Relaxed structures: Fm-3m Rh(100) on P63mc GaN(11-20)

4 cells of Rh(100) on 1 of GaN(11-20), with [01-1] along [0001]; the film is strained by +2.7% and −3.4% in the plane and +0.3% along its normal. The learned potential PET-MAD placed the film on the substrate, for up to three pairs of terminations. DFT then relaxed up to 6 Å on each side of the interface, with the rest of the substrate held and the rest of the film rigid, and the same atoms of each slab alone.

The interface (Ga24N24Rh28), relaxed in r2SCAN+rVV10:
76
Lattice="5.1828 0 0 0 5.512 0 0 0 44.8" pbc="T T F"
N 3.25 0.934 6.979
N 0.658 4.575 6.98
Ga 5.057 0.725 7.208
Ga 2.465 4.783 7.206
Ga 2.592 1.857 8.528
Ga 5.181 3.653 8.527
N 0.642 1.835 8.566
N 3.233 3.675 8.566
N 3.223 0.927 10.156
Ga 5.177 0.911 10.184
N 0.632 4.583 10.155
Ga 2.586 4.6 10.183
N 0.639 1.837 11.75
Ga 2.591 1.837 11.75
Ga 0 3.675 11.75
N 3.23 3.675 11.75
Ga 0 0.919 13.341
N 3.23 0.919 13.341
N 0.639 4.593 13.341
Ga 2.591 4.593 13.341
N 0.639 1.837 14.933
Ga 2.591 1.837 14.933
Ga 0 3.675 14.933
N 3.23 3.675 14.933
Ga 0 0.919 16.524
N 3.23 0.919 16.524
N 0.639 4.593 16.524
Ga 2.591 4.593 16.524
N 0.639 1.837 18.115
Ga 2.591 1.837 18.115
Ga 0 3.675 18.115
N 3.23 3.675 18.115
N 3.225 0.917 19.701
Ga 5.177 0.917 19.702
N 0.634 4.594 19.701
Ga 2.585 4.595 19.702
N 0.628 1.832 21.294
Ga 2.576 1.847 21.278
N 3.22 3.679 21.294
Ga 5.168 3.664 21.278
N 3.228 0.914 22.853
Ga 5.162 0.893 22.885
N 0.637 4.596 22.854
Ga 2.571 4.617 22.885
N 0.661 1.842 24.399
Ga 2.582 1.859 24.401
N 3.253 3.667 24.398
Ga 5.173 3.65 24.4
Rh 0.699 1.377 26.428
Rh 3.29 4.124 26.429
Rh 3.315 1.352 26.671
Rh 0.724 4.147 26.673
Rh 2.019 0.005 28.419
Rh 2.017 2.745 28.422
Rh 4.608 2.753 28.422
Rh 4.611 5.495 28.419
Rh 0.723 1.381 30.321
Rh 3.316 1.366 30.33
Rh 0.725 4.133 30.33
Rh 3.314 4.118 30.321
Rh 2.018 2.75 32.218
Rh 4.61 2.75 32.218
Rh 2.018 5.506 32.218
Rh 4.61 5.506 32.218
Rh 0.723 1.371 34.117
Rh 3.314 1.371 34.117
Rh 0.723 4.127 34.117
Rh 3.314 4.127 34.117
Rh 2.02 2.748 36.012
Rh 4.611 2.748 36.012
Rh 2.02 5.504 36.012
Rh 4.611 5.504 36.012
Rh 0.728 1.369 37.832
Rh 3.319 1.369 37.832
Rh 0.728 4.125 37.832
Rh 3.319 4.125 37.832

The strained slab of Fm-3m Rh(100) alone (Rh28), relaxed in r2SCAN+rVV10:
28
Lattice="5.1828 0 0 0 5.512 0 0 0 25.6" pbc="T T F"
Rh 0.672 1.367 7.186
Rh 3.264 1.367 7.186
Rh 0.672 4.123 7.186
Rh 3.264 4.121 7.186
Rh 1.964 2.746 9.008
Rh 4.555 2.746 9.008
Rh 1.964 5.502 9.006
Rh 4.556 5.501 9.007
Rh 0.667 1.369 10.901
Rh 3.259 1.369 10.902
Rh 0.668 4.125 10.902
Rh 3.259 4.126 10.901
Rh 1.963 2.748 12.8
Rh 4.554 2.748 12.8
Rh 1.963 5.504 12.8
Rh 4.554 5.504 12.8
Rh 0.667 1.369 14.699
Rh 3.259 1.369 14.699
Rh 0.667 4.125 14.699
Rh 3.259 4.125 14.699
Rh 1.964 2.746 16.594
Rh 4.556 2.746 16.594
Rh 1.964 5.502 16.594
Rh 4.556 5.502 16.594
Rh 0.672 1.367 18.414
Rh 3.264 1.367 18.414
Rh 0.672 4.123 18.414
Rh 3.264 4.123 18.414
